Relaxed point defects in MgZn2Se3 (Cc)

Each is one defect in a periodic cell, named by the atoms that it adds and removes. Nearby atoms may have rearranged, and its site needn't be the most stable one. Unless it was free, the lattice is the bulk crystal's, which may come from another functional.

Si in place of one Mg atom (Mg15Se48SiZn32, charge +2), relaxed in r2SCAN:
96
Lattice="4.6665 0 -13.2892 -14.1026 0 -0.0036 -7.0513 12.2391 -0.0018" pbc="T T T"
Se -3.467 11.358 -12.604
Se -7.237 1.013 -12.51
Se -10.532 2.949 -12.506
Se -0.021 4.995 -12.516
Se -7.078 5.063 -12.508
Se -10.672 11.153 -12.528
Se -0.013 1.011 -12.412
Se -3.632 3.142 -12.436
Se -10.529 7.091 -12.433
Se -3.479 7.165 -12.432
Se -14.15 9.238 -12.43
Se -7.098 9.301 -12.432
Zn -3.575 3.101 -9.957
Mg -0.033 5.044 -9.96
Mg -7.065 5.102 -9.955
Zn -10.585 7.116 -9.958
Zn -3.529 7.146 -9.956
Zn -7.077 9.225 -9.952
Mg -10.626 11.175 -9.972
Zn -7.125 1.009 -9.88
Zn -0.058 1.012 -9.938
Zn -10.578 3.032 -9.877
Zn -14.112 9.183 -9.948
Mg -3.534 11.233 -9.945
Se -4.777 1.081 -9.238
Se 2.279 1.073 -9.181
Se -8.263 7.219 -9.204
Se -1.205 7.189 -9.206
Se -8.27 3.002 -9.109
Se -1.263 2.971 -9.097
Se -11.702 5.068 -9.138
Se -4.655 5.13 -9.111
Se -11.806 9.073 -9.119
Se -4.747 9.133 -9.138
Se -15.236 11.204 -9.114
Se -8.212 11.231 -9.101
Mg -4.71 1.046 -6.661
Mg -15.295 7.167 -6.661
Mg -8.248 7.168 -6.656
Mg -11.768 1.038 -6.63
Zn -8.227 3.035 -6.627
Zn -1.203 3.035 -6.629
Zn -11.749 5.078 -6.645
Zn -4.709 5.115 -6.644
Zn -11.77 9.139 -6.648
Zn -4.718 9.167 -6.65
Zn -15.27 11.221 -6.637
Zn -8.241 11.222 -6.636
Se -9.429 5.032 -5.885
Se -2.384 5.041 -5.882
Se -12.946 11.153 -5.892
Se -9.34 1.009 -5.812
Se -12.99 3.113 -5.758
Se -5.913 3.138 -5.806
Se -12.873 7.108 -5.817
Se -5.826 7.143 -5.812
Se -16.502 9.262 -5.817
Se -9.456 9.257 -5.801
Se -5.923 11.168 -5.843
Se -2.282 1.009 -5.745
Zn -9.366 1.01 -3.365
Zn -12.922 7.15 -3.363
Zn -5.861 7.125 -3.36
Zn -16.443 9.198 -3.364
Zn -9.427 9.181 -3.354
Zn -2.45 1.013 -3.305
Zn -5.907 3.095 -3.346
Zn -12.868 3.177 -3.311
Mg -9.392 5.092 -3.343
Mg -2.377 5.101 -3.346
Mg -5.868 11.147 -3.304
Mg -12.956 11.185 -3.348
Se -7.065 1.086 -2.558
Se -10.611 7.198 -2.556
Se -3.553 7.222 -2.556
Se -10.587 2.977 -2.488
Se -3.577 3.002 -2.48
Se -14.058 5.124 -2.483
Se -6.982 5.119 -2.467
Se -14.144 9.093 -2.476
Se -7.109 9.086 -2.49
Se -17.557 11.235 -2.511
Se -10.529 11.21 -2.477
Se -0.027 1.099 -2.338
Zn -10.585 3.104 -0.056
Zn -14.011 5.153 -0.054
Zn -6.959 9.089 -0.062
Zn -17.628 11.139 -0.089
Zn -10.642 11.285 -0.052
Mg -7.097 1.049 -0.015
Si -14.1 1.055 -0.018
Zn -3.591 2.972 -0.047
Zn -7.037 5.107 -0.008
Mg -17.613 7.135 -0.018
Mg -10.564 7.207 -0.015
Zn -14.103 9.148 -0.012

Si in place of one Mg atom (Mg15Se48SiZn32, charge +1, atomic moments summing to 0.7 μB), relaxed in r2SCAN:
96
Lattice="4.6665 0 -13.2892 -14.1026 0 -0.0036 -7.0513 12.2391 -0.0018" pbc="T T T"
Zn -2.379 5.115 -13.282
Zn -9.432 9.148 -13.288
Si -9.441 1.058 -13.236
Se -3.551 11.199 -12.576
Se -7.028 1.007 -12.48
Se -10.637 3.121 -12.483
Se -7.095 5.035 -12.516
Se -0.045 5.034 -12.507
Se -10.634 11.153 -12.517
Se 0.021 1.011 -12.419
Se -3.6 3.144 -12.43
Se -10.538 7.116 -12.428
Se -3.488 7.154 -12.427
Se -14.165 9.259 -12.435
Se -7.111 9.261 -12.425
Zn -7.077 1.01 -9.955
Zn -10.589 3.072 -9.95
Zn -3.553 3.095 -9.956
Mg -7.071 5.081 -9.963
Mg -0.032 5.065 -9.955
Zn -10.591 7.122 -9.957
Zn -3.535 7.141 -9.955
Zn -14.116 9.205 -9.959
Zn -7.075 9.213 -9.952
Mg -10.608 11.183 -9.964
Mg -3.544 11.206 -9.966
Zn -0.034 1.01 -9.949
Se -4.75 1.084 -9.205
Se 2.304 1.085 -9.203
Se -8.265 7.207 -9.196
Se -1.21 7.206 -9.196
Se -8.279 2.979 -9.128
Se -1.241 2.974 -9.095
Se -11.709 5.086 -9.116
Se -4.655 5.119 -9.106
Se -11.806 9.087 -9.111
Se -4.754 9.119 -9.115
Se -15.235 11.229 -9.125
Se -8.193 11.228 -9.092
Mg -15.299 7.17 -6.651
Mg -11.771 1.046 -6.647
Mg -4.709 1.05 -6.64
Zn -8.232 3.029 -6.646
Zn -1.195 3.033 -6.627
Zn -11.758 5.097 -6.634
Zn -4.711 5.117 -6.638
Mg -8.249 7.17 -6.647
Zn -11.768 9.144 -6.639
Zn -4.717 9.161 -6.633
Zn -15.277 11.229 -6.648
Zn -8.236 11.228 -6.627
Se -9.429 5.028 -5.884
Se -2.384 5.037 -5.873
Se -12.953 11.155 -5.882
Se -9.351 1.012 -5.806
Se -12.984 3.121 -5.76
Se -5.919 3.143 -5.794
Se -12.881 7.121 -5.793
Se -5.832 7.141 -5.791
Se -16.5 9.269 -5.804
Se -9.454 9.262 -5.787
Se -5.914 11.171 -5.842
Se -2.284 1.013 -5.737
Zn -9.384 1.012 -3.348
Zn -2.407 1.009 -3.282
Zn -12.904 3.14 -3.301
Zn -5.901 3.095 -3.329
Mg -9.402 5.084 -3.34
Mg -2.38 5.091 -3.333
Zn -12.923 7.14 -3.333
Zn -5.87 7.13 -3.329
Zn -16.451 9.209 -3.345
Zn -9.421 9.2 -3.327
Mg -12.957 11.187 -3.336
Mg -5.88 11.179 -3.297
Se -7.073 1.087 -2.551
Se -10.604 2.978 -2.486
Se -3.575 2.992 -2.47
Se -14.061 5.117 -2.476
Se -6.994 5.117 -2.458
Se -10.604 7.201 -2.548
Se -3.552 7.221 -2.547
Se -14.145 9.094 -2.467
Se -7.102 9.1 -2.482
Se -17.566 11.236 -2.489
Se -10.533 11.219 -2.46
Se -0.032 1.103 -2.377
Mg -7.069 1.05 -0.006
Zn -3.582 3.024 -0.021
Zn -10.554 3.072 -0.04
Zn -14.057 5.141 -0.033
Mg -17.622 7.162 -0.008
Mg -10.572 7.174 -0.004
Zn -7.006 9.12 -0.041
Zn -17.601 11.175 -0.046
Zn -10.622 11.233 -0.012

Si in place of one Mg atom (Mg7Se24SiZn16, charge +2), relaxed in HSE06:
48
Lattice="-5.8589 6.1195 6.6437 -5.8589 -6.1195 6.6437 8.2437 6.1195 6.6473" pbc="T T T"
Mg -1.116 -1.001 3.334
Zn -1.12 3.007 3.386
Se -2.355 1.058 4.127
Se 1.172 2.989 4.204
Zn -2.34 5.01 6.542
Si -5.837 -5.082 6.636
Zn -2.337 -3.022 6.56
Zn -5.772 -0.975 6.592
Zn -5.763 2.952 6.578
Zn 4.68 5.135 6.634
Mg -2.237 1.028 6.683
Zn 1.211 3.052 6.689
Se 7.189 5.221 7.336
Se -3.499 -1.075 7.429
Se -0.047 5.051 7.395
Se -3.513 3.103 7.498
Se 3.559 3.123 7.536
Se 0.177 0.995 7.579
Zn -6.97 0.997 9.93
Mg 0.001 5.077 9.93
Mg -3.486 -1.052 9.972
Zn -0.031 0.997 10.029
Zn -3.491 3.071 9.977
Zn 3.615 3.167 9.999
Zn -3.563 7.116 10.026
Zn 3.563 7.132 9.989
Se -8.108 -1.042 10.737
Se -4.669 1.067 10.729
Se -1.217 7.181 10.686
Se -1.078 -1.043 10.843
Se -8.18 2.99 10.753
Se -1.166 2.992 10.826
Se -4.603 5.079 10.848
Se 2.41 5.112 10.807
Se 2.316 9.091 10.798
Se 2.393 1.084 10.974
Mg -1.158 7.146 13.236
Mg -4.677 1.033 13.267
Zn -1.179 2.974 13.265
Zn -4.634 5.055 13.326
Se -9.507 1.007 14.035
Se 1.317 2.935 14.064
Se -5.912 3.096 14.126
Se -2.284 5.012 14.095
Se 1.264 7.119 14.108
Se -2.266 0.998 14.169
Zn -5.868 3.054 16.587
Mg -2.285 5.014 16.634

Si in place of one Mg atom (Mg7Se24SiZn16), relaxed in HSE06:
48
Lattice="-5.8589 6.1195 6.6437 -5.8589 -6.1195 6.6437 8.2437 6.1195 6.6473" pbc="T T T"
Mg -1.147 -0.948 3.319
Se -2.36 1.134 4.114
Se 1.125 3.009 4.182
Zn -2.382 -3.026 6.6
Zn -2.276 5.094 6.641
Zn 4.674 5.164 6.632
Mg -2.321 1.056 6.657
Zn 1.215 3.048 6.653
Se -3.558 -1.048 7.419
Se 0.033 5.056 7.442
Se 7.093 5.156 7.376
Se 0.094 1.038 7.547
Se -3.535 3.141 7.514
Se 3.543 3.145 7.528
Zn -7.032 -3.006 9.83
Mg -3.519 -1.039 9.959
Zn -7.011 1.03 9.957
Zn -0.029 1.048 10.019
Zn -3.489 3.096 9.99
Zn 3.564 3.148 10.015
Mg 0.029 5.077 9.983
Zn 3.554 7.129 9.985
Zn -3.556 7.151 10.005
Se -1.206 7.194 10.728
Se -8.096 -0.996 10.813
Se -1.106 -1.008 10.823
Se -4.686 1.094 10.751
Se 2.332 1.126 10.828
Se -8.203 3.042 10.776
Se -4.625 5.11 10.849
Se 2.309 9.1 10.804
Se -1.191 3.02 10.873
Se 2.423 5.131 10.867
Si -10.971 -0.205 12.711
Mg -4.658 1.068 13.292
Zn -4.669 5.11 13.332
Mg -1.159 7.159 13.286
Zn 2.369 9.126 13.292
Zn -1.015 3.067 13.374
Zn 2.309 5.014 13.357
Se -9.383 1.022 14.115
Se 1.296 2.945 14.071
Se -5.92 3.127 14.134
Se -2.338 5.041 14.093
Se 1.251 7.127 14.142
Se -2.252 1.057 14.158
Zn -5.863 3.075 16.607
Mg -2.288 5.07 16.645

Si in place of one Mg atom (Mg7Se24SiZn16, charge -1, atomic moments summing to 0.4 μB), relaxed in HSE06:
48
Lattice="-5.8589 6.1195 6.6437 -5.8589 -6.1195 6.6437 8.2437 6.1195 6.6473" pbc="T T T"
Mg -1.168 -1.014 3.321
Se -2.359 1.107 4.073
Se 1.146 2.985 4.16
Mg -2.378 1.049 6.607
Zn 1.199 3.014 6.634
Zn -2.306 5.111 6.63
Zn 4.667 5.116 6.62
Se -3.544 -1.078 7.406
Se 0.028 1.012 7.45
Se 0.04 5.017 7.431
Se 6.97 4.975 7.435
Se -3.539 3.14 7.501
Se 3.522 3.113 7.476
Zn -7.009 -3.036 9.804
Mg -3.519 -1.05 9.946
Zn -0.082 1.071 9.916
Zn 3.556 7.116 9.945
Zn -7.003 1.01 9.953
Zn -3.503 3.114 9.976
Zn 3.556 3.142 9.953
Mg 0.044 5.069 9.972
Zn -3.452 7.146 10.021
Se 2.257 1.17 10.56
Se -4.676 1.09 10.748
Se -8.057 -1.033 10.811
Se -1.108 -1 10.795
Se -8.222 2.994 10.809
Se -4.62 5.128 10.846
Se -1.127 7.187 10.813
Se 2.331 9.07 10.797
Se -1.21 3.03 10.862
Se 2.441 5.122 10.854
Si -11.167 0.15 12.802
Mg -4.666 1.04 13.293
Zn -8.161 3.065 13.288
Zn 2.323 4.968 13.345
Zn -4.593 5.122 13.336
Zn 2.375 9.149 13.267
Zn -1.033 3.075 13.376
Mg -1.11 7.121 13.362
Se 1.285 2.907 14.045
Se -2.254 1.037 14.124
Se -5.833 3.149 14.142
Se 1.316 7.093 14.145
Se -9.131 1.035 14.226
Se -2.307 5.028 14.195
Zn -5.842 3.079 16.616
Mg -2.297 5.112 16.832

Si in place of one Mg atom (Mg7Se24SiZn16, charge -2), relaxed in HSE06:
48
Lattice="-5.8589 6.1195 6.6437 -5.8589 -6.1195 6.6437 8.2437 6.1195 6.6473" pbc="T T T"
Mg -1.166 -1.042 3.273
Se -2.353 1.073 4.063
Se 1.158 2.978 4.187
Zn -3.498 5.143 6.194
Si -5.26 -5.466 6.4
Mg -2.366 1.027 6.598
Zn 4.745 5.167 6.648
Zn 1.238 3.111 6.69
Se -3.552 -1.09 7.423
Se 0.033 1.058 7.446
Se -0.033 4.984 7.401
Se 7.083 5.061 7.375
Se -3.569 3.052 7.523
Se 3.593 3.148 7.497
Se -2.778 7.03 7.736
Zn -6.997 -3.064 9.818
Zn -0.07 1.081 9.916
Mg 0.044 5.103 9.885
Mg -3.532 -1.045 9.971
Zn -6.997 1.019 10.011
Zn -3.512 3.129 9.99
Zn 3.54 3.116 9.973
Zn 3.547 7.126 9.954
Zn -3.409 7.184 10.036
Se 2.266 1.125 10.582
Se -8.036 -1.059 10.749
Se -1.108 -0.988 10.81
Se -4.668 1.102 10.795
Se -1.206 3.057 10.837
Se -4.628 5.155 10.835
Se 2.361 9.105 10.825
Se -8.23 2.996 10.852
Se 2.436 5.119 10.86
Se -1.069 7.207 10.882
Zn -1.149 3.122 13.348
Zn 2.319 4.984 13.341
Zn -4.652 5.157 13.32
Zn 2.356 9.117 13.315
Mg -4.726 0.96 13.358
Zn -8.175 3.024 13.366
Mg -1.081 7.144 13.402
Se -2.273 1.051 14.132
Se 1.136 3.017 14.06
Se -5.797 3.166 14.152
Se -2.367 5.086 14.152
Se 1.318 7.088 14.199
Zn -5.82 3.093 16.624
Mg -2.277 5.137 16.759

Sb in place of one Mg atom (Mg7SbSe24Zn16, charge +3), relaxed in r2SCAN:
48
Lattice="-5.8589 6.1195 6.6437 -5.8589 -6.1195 6.6437 8.2437 6.1195 6.6473" pbc="T T T"
Mg -1.145 -1.03 3.422
Zn -1.138 3.046 3.473
Se -2.364 1.074 4.113
Se 1.165 2.995 4.209
Zn -2.288 4.969 6.549
Zn -2.288 -2.967 6.571
Zn -5.738 -0.898 6.573
Zn -5.745 2.898 6.563
Zn 4.589 5.133 6.612
Sb -5.853 -5.065 6.66
Mg -2.256 1.048 6.671
Zn 1.191 3.049 6.682
Se -3.498 -1.066 7.426
Se 7.072 5.014 7.403
Se -0.022 5.051 7.395
Se -3.526 3.122 7.501
Se 3.527 3.124 7.517
Se 0.161 1 7.558
Mg 0.002 5.077 9.93
Mg -3.503 -1.039 9.972
Zn -6.964 1.008 9.954
Zn -0.131 0.999 9.976
Zn -3.51 3.08 9.972
Zn 3.629 3.223 9.953
Zn 3.563 7.134 9.984
Zn -3.537 7.121 10.134
Se -4.677 1.087 10.728
Se -1.188 7.201 10.685
Se -8.119 -1.008 10.763
Se -1.091 -1.039 10.841
Se 2.354 1.097 10.763
Se -8.214 2.962 10.785
Se -1.191 3 10.816
Se 2.417 5.123 10.807
Se 2.311 9.078 10.8
Se -4.605 5.083 10.85
Zn -1.277 3.005 13.236
Mg -1.152 7.164 13.226
Mg -4.678 1.05 13.265
Zn -4.644 5.076 13.315
Se -9.298 1.006 14.139
Se -5.892 3.126 14.137
Se 1.196 3.157 14.141
Se -2.307 5.043 14.07
Se 1.253 7.124 14.134
Se -2.265 1.012 14.171
Zn -5.864 3.081 16.588
Mg -2.27 4.962 16.592

Sb in place of one Mg atom (Mg7SbSe24Zn16, charge -1), loosely relaxed in r2SCAN:
48
Lattice="-5.8589 6.1195 6.6437 -5.8589 -6.1195 6.6437 8.2437 6.1195 6.6473" pbc="T T T"
Mg -1.173 -0.999 3.382
Zn -1.083 3.188 3.567
Se -2.38 1.138 4.085
Se 1.237 2.978 4.238
Mg -2.384 1.075 6.618
Zn 4.626 5.029 6.642
Zn -5.802 -0.904 6.745
Zn 1.217 2.979 6.691
Zn -2.301 5.208 6.773
Se -3.481 -1.068 7.434
Se 0.033 0.964 7.376
Se 0.045 4.99 7.442
Se 3.519 3.045 7.51
Se -3.56 3.18 7.465
Se 6.927 5.002 7.481
Zn 0.006 0.991 9.818
Zn -3.559 3.114 9.916
Mg -3.502 -1.033 9.973
Zn -7.033 1.053 9.975
Zn 3.576 3.062 9.976
Mg 0.044 5.065 9.98
Zn -3.407 7.124 9.959
Zn 3.514 7.104 9.998
Se 2.381 0.969 10.377
Se -1.225 2.953 10.645
Se -4.7 1.096 10.738
Se -1.086 -1.006 10.816
Se -4.612 5.129 10.804
Se -1.102 7.196 10.787
Se 2.345 9.119 10.79
Se -8.23 3.019 10.863
Se 2.447 5.059 10.9
Se -8.141 -0.919 10.957
Zn -0.859 2.485 13.041
Sb 1.583 1.381 13.06
Zn 2.397 9.243 13.242
Mg -4.733 1.039 13.286
Zn -4.586 5.087 13.279
Mg -1.153 7.032 13.329
Zn -8.186 2.972 13.357
Se -2.28 4.827 13.908
Se -5.865 3.152 14.144
Se 1.276 7.265 14.149
Se -2.358 0.901 14.181
Se -9.269 1.025 14.218
Se 0.965 3.678 14.527
Mg -2.181 4.959 16.436
Zn -5.844 3.093 16.603

Sb in place of one Mg atom (Mg7SbSe24Zn16, charge -3), loosely relaxed in r2SCAN:
48
Lattice="-5.8589 6.1195 6.6437 -5.8589 -6.1195 6.6437 8.2437 6.1195 6.6473" pbc="T T T"
Mg -1.138 -0.963 3.094
Se -2.388 1.083 4.018
Se 1.134 2.932 4.095
Zn -2.784 -3.301 6.396
Zn -2.59 5.12 6.452
Mg -2.392 1.013 6.573
Zn 1.193 2.952 6.557
Zn 4.651 5.062 6.604
Se 0.042 4.907 7.23
Se 6.937 5.046 7.248
Se -3.582 -1.112 7.318
Se 0.004 0.992 7.467
Se -3.605 3.071 7.464
Se 3.444 3.117 7.487
Se -2.314 6.788 8.444
Zn -7.019 -3.102 9.687
Mg -0.242 5.263 9.756
Mg -3.544 -1.082 9.866
Zn -3.531 3.124 9.938
Zn 3.466 3.125 9.947
Zn 3.506 7.141 9.915
Zn -6.977 1.031 9.981
Zn -0.004 1.109 9.951
Zn -3.346 7.069 10.499
Se -8.012 -1.089 10.636
Se -8.206 3.072 10.592
Se -4.657 1.078 10.749
Se 2.284 1.166 10.722
Se 2.304 5.159 10.722
Se -1.152 -0.959 10.753
Se -1.236 3.094 10.785
Se 2.367 9.147 10.802
Se -4.694 5.066 10.928
Se -0.922 7.31 11.201
Zn 2.293 5.017 13.213
Mg -4.746 1.026 13.306
Zn -1.18 3.108 13.307
Zn 2.273 9.174 13.284
Sb -10.265 0.877 13.425
Zn -4.741 5.019 13.404
Mg -1.08 7.14 13.652
Se 1.128 3.03 13.939
Se -2.312 1.024 14.089
Se -5.975 3.107 14.154
Se -2.411 5.041 14.188
Se 1.37 7.085 14.194
Zn -5.84 3.118 16.617
Mg -2.28 5.191 16.792

Sb in place of one Mg atom (Mg7SbSe24Zn16, charge -2, atomic moments summing to 0.5 μB), loosely relaxed in r2SCAN:
48
Lattice="-5.8589 6.1195 6.6437 -5.8589 -6.1195 6.6437 8.2437 6.1195 6.6473" pbc="T T T"
Mg -1.156 -1.012 3.24
Se -2.382 1.082 4.062
Se 1.146 2.93 4.144
Zn -3.091 -3.258 6.444
Mg -2.396 1.019 6.595
Zn 1.195 2.968 6.618
Zn -2.495 5.088 6.598
Zn 4.685 5.12 6.643
Se -3.601 -1.091 7.402
Se 0.004 0.986 7.44
Se 3.493 3.13 7.438
Se 0.05 4.929 7.363
Se 6.96 5.061 7.382
Se -3.594 3.093 7.514
Se -2.473 7.103 7.999
Zn -7.02 -3.073 9.808
Zn -0.143 1.05 9.902
Zn 3.531 3.111 9.89
Mg 0.001 5.101 9.903
Mg -3.529 -1.087 9.951
Zn -6.989 1.012 9.992
Zn -3.534 3.098 9.987
Zn 3.525 7.143 9.957
Zn -3.366 7.096 10.215
Se 2.217 1.135 10.446
Se -8.226 3.011 10.721
Se -8.042 -1.061 10.769
Se -1.128 -1.012 10.802
Se -4.675 1.066 10.781
Se -1.235 3.039 10.83
Se 2.422 5.111 10.809
Se -4.625 5.108 10.875
Se 2.371 9.129 10.855
Se -0.996 7.222 10.968
Sb -10.581 0.832 12.938
Zn -1.16 3.043 13.346
Zn 2.287 5.02 13.304
Zn 2.293 9.205 13.332
Mg -4.761 1.064 13.35
Zn -4.611 5.073 13.38
Mg -1.076 7.16 13.461
Se 1.138 3.028 14.049
Se -2.322 1.013 14.138
Se -2.299 5.053 14.144
Se -5.852 3.203 14.159
Se 1.33 7.111 14.195
Zn -5.786 3.104 16.58
Mg -2.277 5.133 16.725

Sb in place of one Mg atom (Mg7SbSe24Zn16, atomic moments summing to 0.5 μB), loosely relaxed in r2SCAN:
48
Lattice="-5.8589 6.1195 6.6437 -5.8589 -6.1195 6.6437 8.2437 6.1195 6.6473" pbc="T T T"
Mg -1.198 -1.06 3.249
Zn -1.224 3.068 3.425
Se -2.406 1.046 4.091
Se 1.122 2.95 4.175
Sb -5.491 -4.468 6.406
Mg -2.415 1.017 6.626
Zn 1.209 2.982 6.647
Zn 4.745 5.103 6.639
Zn -2.268 4.992 6.68
Se -3.553 -1.122 7.435
Se 0.002 1 7.44
Se 0.049 4.979 7.434
Se 7.037 5.096 7.378
Se -3.583 3.112 7.505
Se 3.52 3.139 7.459
Zn -0.094 0.975 9.889
Zn 3.549 3.104 9.918
Mg -3.543 -1.068 9.977
Zn -7.037 1.017 9.987
Zn -3.536 3.073 9.969
Mg 0.004 5.055 9.974
Zn 3.511 7.118 9.973
Zn -3.471 7.093 10.089
Se 2.301 1.031 10.408
Se -1.129 -1.032 10.808
Se -4.714 1.067 10.754
Se -8.255 2.979 10.829
Se -1.217 2.961 10.804
Se -4.652 5.086 10.82
Se 2.414 5.081 10.832
Se -1.135 7.187 10.8
Se 2.313 9.076 10.833
Se -8.164 -0.999 10.874
Mg -4.701 1.023 13.295
Zn -1.292 2.999 13.257
Zn -8.134 3.052 13.3
Zn -4.688 5.12 13.282
Zn 2.37 5.134 13.297
Mg -1.113 7.159 13.333
Zn 2.322 9.216 13.314
Se -2.37 5.045 14.033
Se -2.3 0.974 14.151
Se -5.833 3.148 14.155
Se 1.287 7.163 14.178
Se -8.962 0.957 14.3
Se 0.936 3.357 14.269
Zn -5.853 3.082 16.616
Mg -2.299 4.975 16.573

Sb in place of one Mg atom (Mg15SbSe48Zn32, charge +1), relaxed in r2SCAN:
96
Lattice="4.6665 0 -13.2892 -14.1026 0 -0.0036 -7.0513 12.2391 -0.0018" pbc="T T T"
Sb -9.436 1.051 -13.257
Se -7.098 5.032 -12.517
Se -0.061 5.055 -12.514
Se -3.668 10.968 -12.479
Se -10.594 11.146 -12.51
Se -6.802 1 -12.375
Se 0.027 1.004 -12.431
Se -3.563 3.14 -12.428
Se -10.759 3.329 -12.389
Se -10.543 7.149 -12.429
Se -3.495 7.101 -12.425
Se -7.122 9.236 -12.431
Se -14.163 9.255 -12.437
Zn -0.018 1.009 -9.957
Zn -3.535 3.096 -9.955
Mg -7.067 5.078 -9.963
Mg -0.027 5.074 -9.964
Zn -10.58 7.136 -9.96
Zn -3.532 7.125 -9.956
Zn -14.116 9.205 -9.959
Zn -7.072 9.206 -9.956
Mg -10.596 11.181 -9.962
Zn -7.04 1.007 -9.888
Zn -10.597 3.104 -9.895
Mg -3.553 11.167 -9.911
Se -4.71 1.083 -9.18
Se 2.319 1.081 -9.209
Se -8.26 7.202 -9.195
Se -1.209 7.207 -9.195
Se -8.272 2.983 -9.108
Se -1.222 2.977 -9.111
Se -11.715 5.124 -9.099
Se -4.655 5.106 -9.106
Se -11.806 9.096 -9.112
Se -4.76 9.078 -9.102
Se -15.232 11.225 -9.105
Se -8.178 11.227 -9.111
Mg -11.761 1.047 -6.66
Mg -15.295 7.169 -6.651
Mg -4.726 1.047 -6.639
Zn -8.242 3.033 -6.63
Zn -1.197 3.039 -6.643
Zn -11.759 5.121 -6.638
Zn -4.708 5.108 -6.64
Mg -8.243 7.164 -6.648
Zn -4.703 9.136 -6.637
Zn -11.767 9.151 -6.641
Zn -15.283 11.227 -6.632
Zn -8.23 11.217 -6.647
Se -9.434 5.036 -5.878
Se -2.382 5.039 -5.877
Se -12.957 11.154 -5.877
Se -5.898 11.153 -5.9
Se -9.353 1.01 -5.791
Se -2.302 1.008 -5.808
Se -12.974 3.14 -5.816
Se -5.926 3.141 -5.798
Se -12.881 7.134 -5.789
Se -5.828 7.126 -5.788
Se -16.497 9.259 -5.793
Se -9.451 9.256 -5.798
Zn -2.434 1.01 -3.366
Zn -12.891 3.156 -3.369
Mg -5.848 11.124 -3.369
Zn -9.389 1.014 -3.33
Zn -5.908 3.089 -3.34
Mg -9.406 5.074 -3.338
Mg -2.376 5.086 -3.338
Zn -12.919 7.142 -3.332
Zn -5.874 7.115 -3.33
Zn -16.45 9.2 -3.329
Zn -9.422 9.196 -3.34
Mg -12.961 11.184 -3.337
Se -0.025 1.077 -2.7
Se -7.074 1.081 -2.553
Se -10.599 7.196 -2.553
Se -3.553 7.209 -2.55
Se -10.61 2.98 -2.478
Se -3.581 2.988 -2.49
Se -14.055 5.117 -2.487
Se -6.998 5.105 -2.467
Se -14.142 9.092 -2.468
Se -7.101 9.084 -2.488
Se -17.559 11.227 -2.481
Se -10.536 11.219 -2.485
Mg -7.055 1.043 -0.011
Zn -3.623 3.039 -0.04
Zn -10.513 3.089 -0.024
Zn -7.037 5.101 -0.007
Zn -14.064 5.183 -0.041
Mg -17.62 7.168 -0.011
Mg -10.57 7.16 -0.009
Zn -7.008 9.049 -0.041
Zn -14.088 9.146 -0.005
Zn -17.552 11.155 -0.033
Zn -10.655 11.21 -0.041

Sb in place of one Mg atom (Mg15SbSe48Zn32, charge +2, atomic moments summing to 0.7 μB), relaxed in r2SCAN:
96
Lattice="4.6665 0 -13.2892 -14.1026 0 -0.0036 -7.0513 12.2391 -0.0018" pbc="T T T"
Sb -9.423 1.05 -13.263
Se -7.095 5.035 -12.508
Se -0.047 5.037 -12.505
Se -3.626 11.057 -12.508
Se -10.616 11.15 -12.51
Se -6.888 1.002 -12.391
Se 0.023 1.009 -12.423
Se -3.582 3.141 -12.427
Se -10.707 3.24 -12.418
Se -10.546 7.13 -12.425
Se -3.498 7.127 -12.422
Se -14.164 9.253 -12.431
Se -7.118 9.255 -12.427
Zn -3.546 3.098 -9.951
Mg -7.065 5.089 -9.953
Mg -0.041 5.068 -9.951
Zn -10.585 7.132 -9.954
Zn -14.112 9.195 -9.951
Zn -7.084 9.212 -9.951
Mg -10.603 11.173 -9.957
Zn -0.038 1.01 -9.948
Zn -10.6 3.088 -9.858
Zn -3.536 7.13 -9.949
Mg -3.556 11.181 -9.88
Zn -7.07 1.007 -9.836
Se -4.731 1.081 -9.198
Se 2.302 1.08 -9.205
Se -8.268 7.207 -9.197
Se -1.215 7.208 -9.195
Se -8.279 2.99 -9.111
Se -1.236 2.973 -9.1
Se -11.719 5.107 -9.111
Se -4.653 5.109 -9.105
Se -11.808 9.089 -9.108
Se -4.767 9.092 -9.11
Se -15.236 11.215 -9.109
Se -8.187 11.23 -9.101
Mg -11.764 1.046 -6.646
Mg -4.726 1.046 -6.636
Zn -8.238 3.031 -6.624
Zn -1.197 3.037 -6.634
Zn -11.758 5.113 -6.633
Zn -4.708 5.115 -6.639
Mg -15.304 7.171 -6.648
Mg -8.253 7.163 -6.646
Zn -11.771 9.142 -6.638
Zn -4.715 9.145 -6.633
Zn -15.281 11.227 -6.629
Zn -8.24 11.217 -6.638
Se -9.437 5.027 -5.881
Se -2.382 5.033 -5.881
Se -12.955 11.151 -5.885
Se -5.911 11.163 -5.884
Se -9.355 1.011 -5.799
Se -2.293 1.009 -5.777
Se -12.979 3.13 -5.793
Se -5.921 3.144 -5.801
Se -12.887 7.124 -5.796
Se -5.835 7.133 -5.796
Se -16.505 9.268 -5.799
Se -9.454 9.26 -5.798
Zn -12.875 3.19 -3.355
Zn -9.426 9.187 -3.35
Mg -5.844 11.105 -3.359
Zn -9.377 1.01 -3.344
Zn -2.481 1.011 -3.349
Zn -5.916 3.095 -3.344
Mg -9.402 5.085 -3.34
Mg -2.379 5.097 -3.348
Zn -5.868 7.121 -3.347
Zn -12.923 7.151 -3.346
Zn -16.456 9.202 -3.343
Mg -12.968 11.18 -3.345
Se -7.069 1.083 -2.553
Se -0.038 1.089 -2.609
Se -10.609 7.198 -2.554
Se -3.556 7.218 -2.552
Se -10.609 2.97 -2.48
Se -3.582 2.997 -2.487
Se -14.061 5.12 -2.483
Se -6.993 5.114 -2.464
Se -14.152 9.091 -2.468
Se -7.108 9.088 -2.485
Se -17.566 11.237 -2.484
Se -10.532 11.214 -2.478
Zn -3.648 3.025 -0.056
Zn -14.032 5.207 -0.053
Zn -6.975 9.038 -0.057
Zn -17.562 11.118 -0.058
Zn -10.688 11.23 -0.052
Mg -7.066 1.046 -0.016
Zn -10.516 3.119 -0.049
Zn -7.041 5.109 -0.009
Mg -17.622 7.158 -0.02
Mg -10.574 7.174 -0.017
Zn -14.099 9.146 -0.011
